Relaxed structures: Co(0001) on La2SiO5(−101) (X1 oxyorthosilicate structure)

The metal film is strained to fit the substrate, and the learned potential PET-MAD placed it. DFT then relaxed the substrate's upper half and the film's two nearest planes, with the rest of the film rigid.

The substrate's slab alone (32 La, 80 O and 16 Si atoms), relaxed in r2SCAN+rVV10:
128
Lattice="0 7.4629 0 -19.4094 0 0 0 0 30.2688" pbc="T T F"
O -10.854 0.617 5.5
O -1.15 0.617 5.5
O -14.303 3.894 5.762
O -4.599 3.894 5.762
O -16.841 2.738 5.928
O -7.136 2.738 5.928
O -12.169 5.598 6.047
O -2.465 5.598 6.047
O -16.858 6.543 6.165
O -7.154 6.543 6.165
La -18.278 0.905 6.425
La -8.573 0.905 6.425
La -12.216 2.685 6.361
La -2.511 2.685 6.361
Si -11.403 6.926 6.542
Si -1.699 6.926 6.542
Si -15.403 3.066 6.633
Si -5.698 3.066 6.633
La -14.547 6.151 6.825
La -4.842 6.151 6.825
La -18.116 4.7 6.858
La -8.412 4.7 6.858
O -9.968 2.878 7.126
O -0.263 2.878 7.126
O -14.626 1.775 7.206
O -4.922 1.775 7.206
O -10.046 6.518 7.402
O -0.341 6.518 7.402
O -12.476 0.322 7.454
O -2.771 0.322 7.454
O -15.847 4.211 7.765
O -6.142 4.211 7.765
O -12.368 3.203 8.635
O -2.663 3.203 8.635
O -18.174 0.986 8.927
O -8.469 0.986 8.927
O -15.762 7.144 8.937
O -6.057 7.144 8.937
O -13.64 5.603 9.116
O -3.936 5.603 9.116
O -18.331 4.664 9.195
O -8.627 4.664 9.195
La -13.679 1.091 9.443
La -3.975 1.091 9.443
La -10.063 2.798 9.576
La -0.358 2.798 9.576
Si -12.899 4.317 9.734
Si -3.194 4.317 9.734
Si -16.83 0.577 9.789
Si -7.126 0.577 9.789
La -9.979 6.537 9.946
La -0.274 6.537 9.946
La -16.055 4.889 10.086
La -6.351 4.889 10.086
O -11.371 0.945 10.34
O -1.666 0.945 10.34
O -16.083 1.868 10.385
O -6.379 1.868 10.385
O -13.946 3.455 10.637
O -4.241 3.455 10.637
O -11.535 4.703 10.556
O -1.83 4.703 10.556
O -17.392 6.955 10.897
O -7.688 6.955 10.897
O -13.794 0.476 11.826
O -4.089 0.476 11.826
O -17.276 3.997 12.092
O -7.572 3.997 12.092
O -9.983 2.757 12.171
O -0.278 2.757 12.171
O -15.14 5.586 12.337
O -5.435 5.586 12.337
O -10.145 6.51 12.378
O -0.44 6.51 12.378
La -15.164 2.565 12.633
La -5.459 2.565 12.633
La -11.531 0.919 12.777
La -1.827 0.919 12.777
Si -14.383 6.872 12.933
Si -4.678 6.872 12.933
Si -18.325 3.138 12.997
Si -8.62 3.138 12.997
La -11.453 4.66 13.149
La -1.749 4.66 13.149
La -17.542 6.366 13.277
La -7.837 6.366 13.277
O -12.889 2.792 13.524
O -3.185 2.792 13.524
O -17.587 1.849 13.611
O -7.882 1.849 13.611
O -15.453 0.316 13.773
O -5.749 0.316 13.773
O -13.049 6.458 13.808
O -3.345 6.458 13.808
O -18.853 4.252 14.097
O -9.149 4.252 14.097
O -15.372 3.244 14.95
O -5.667 3.244 14.95
O -11.472 0.939 15.321
O -1.767 0.939 15.321
O -18.752 7.122 15.27
O -9.047 7.122 15.27
O -16.592 5.681 15.511
O -6.887 5.681 15.511
O -11.543 4.576 15.602
O -1.838 4.576 15.602
La -16.675 1.304 15.895
La -6.971 1.304 15.895
La -13.104 2.756 15.861
La -3.399 2.756 15.861
Si -15.816 4.388 16.082
Si -6.112 4.388 16.082
Si -10.115 0.525 16.181
Si -0.411 0.525 16.181
La -12.947 6.553 16.301
La -3.242 6.553 16.301
La -19.009 4.769 16.373
La -9.305 4.769 16.373
O -14.366 0.915 16.554
O -4.661 0.915 16.554
O -19.047 1.848 16.677
O -9.342 1.848 16.677
O -14.38 4.715 16.79
O -4.676 4.715 16.79
O -16.913 3.557 16.953
O -7.208 3.557 16.953
O -10.67 6.842 17.226
O -0.965 6.842 17.226

The strained film alone (108 Co atoms), relaxed in r2SCAN+rVV10:
108
Lattice="0 7.4629 0 -19.4094 0 0 0 0 30.2688" pbc="T T F"
Co -18.945 0.028 19.561
Co -3.849 0.305 19.561
Co -8.162 0.581 19.561
Co -12.475 0.858 19.561
Co -16.788 1.134 19.561
Co -1.692 1.411 19.561
Co -6.005 1.687 19.561
Co -10.319 1.963 19.561
Co -14.632 2.24 19.561
Co -18.945 2.516 19.561
Co -3.849 2.793 19.561
Co -8.162 3.069 19.561
Co -12.475 3.345 19.561
Co -16.788 3.622 19.561
Co -1.692 3.898 19.561
Co -6.005 4.175 19.561
Co -10.319 4.451 19.561
Co -14.632 4.727 19.561
Co -18.945 5.004 19.561
Co -3.849 5.28 19.561
Co -8.162 5.557 19.561
Co -12.475 5.833 19.561
Co -16.788 6.109 19.561
Co -1.692 6.386 19.561
Co -6.005 6.662 19.561
Co -10.319 6.939 19.561
Co -14.632 7.215 19.561
Co -0.959 0.188 21.475
Co -5.272 0.464 21.475
Co -9.585 0.741 21.475
Co -13.898 1.017 21.475
Co -18.212 1.293 21.475
Co -3.115 1.57 21.475
Co -7.428 1.846 21.475
Co -11.742 2.123 21.475
Co -16.055 2.399 21.475
Co -0.959 2.675 21.475
Co -5.272 2.952 21.475
Co -9.585 3.228 21.475
Co -13.898 3.505 21.475
Co -18.212 3.781 21.475
Co -3.115 4.058 21.475
Co -7.428 4.334 21.475
Co -11.742 4.61 21.475
Co -16.055 4.887 21.475
Co -0.959 5.163 21.475
Co -5.272 5.439 21.475
Co -9.585 5.716 21.475
Co -13.898 5.992 21.475
Co -18.212 6.269 21.475
Co -3.115 6.545 21.475
Co -7.428 6.821 21.475
Co -11.742 7.098 21.475
Co -16.055 7.374 21.475
Co -18.946 0.027 23.5
Co -3.85 0.303 23.5
Co -8.163 0.58 23.5
Co -12.476 0.856 23.5
Co -16.79 1.133 23.5
Co -1.693 1.409 23.5
Co -6.007 1.685 23.5
Co -10.32 1.962 23.5
Co -14.633 2.238 23.5
Co -18.946 2.515 23.5
Co -3.85 2.791 23.5
Co -8.163 3.067 23.5
Co -12.476 3.344 23.5
Co -16.79 3.62 23.5
Co -1.693 3.897 23.5
Co -6.007 4.173 23.5
Co -10.32 4.45 23.5
Co -14.633 4.726 23.5
Co -18.946 5.002 23.5
Co -3.85 5.279 23.5
Co -8.163 5.555 23.5
Co -12.476 5.832 23.5
Co -16.79 6.108 23.5
Co -1.693 6.384 23.5
Co -6.007 6.661 23.5
Co -10.32 6.937 23.5
Co -14.633 7.214 23.5
Co -0.975 0.119 25.503
Co -5.288 0.396 25.503
Co -9.601 0.672 25.503
Co -13.914 0.948 25.503
Co -18.227 1.225 25.503
Co -3.131 1.501 25.503
Co -7.444 1.778 25.503
Co -11.758 2.054 25.503
Co -16.071 2.33 25.503
Co -0.975 2.607 25.503
Co -5.288 2.883 25.503
Co -9.601 3.16 25.503
Co -13.914 3.436 25.503
Co -18.227 3.712 25.503
Co -3.131 3.989 25.503
Co -7.444 4.265 25.503
Co -11.758 4.542 25.503
Co -16.071 4.818 25.503
Co -0.975 5.095 25.503
Co -5.288 5.371 25.503
Co -9.601 5.647 25.503
Co -13.914 5.924 25.503
Co -18.227 6.2 25.503
Co -3.131 6.477 25.503
Co -7.444 6.753 25.503
Co -11.758 7.029 25.503
Co -16.071 7.306 25.503
